Relaxed point defects in Ba2Sb (I4/mmm)

Each is one defect in a periodic cell, named by the atoms that it adds and removes. Nearby atoms may have rearranged, and its site needn't be the most stable one. Unless it was free, the lattice is the bulk crystal's, which may come from another functional.

One interstitial H atom (Ba8HSb4, net moment 0.9 μB), relaxed in r2SCAN+rVV10 with the lattice free:
13
Lattice="-5.1773 0 0 0 -5.1773 0 0 0 18.9985" pbc="T T T"
Ba -5.167 -2.612 0.026
Ba -2.579 -0.023 0.026
Sb -2.579 -2.612 2.565
Ba -5.167 -0.023 3.446
Ba -2.579 -2.612 6.107
Sb -5.167 -0.023 6.972
H -2.579 -2.612 8.807
Ba -5.167 -2.612 9.49
Ba -2.579 -0.023 9.49
Sb -5.167 -0.023 12.056
Ba -2.579 -2.612 12.99
Ba -5.167 -0.023 15.595
Sb -2.579 -2.612 16.488
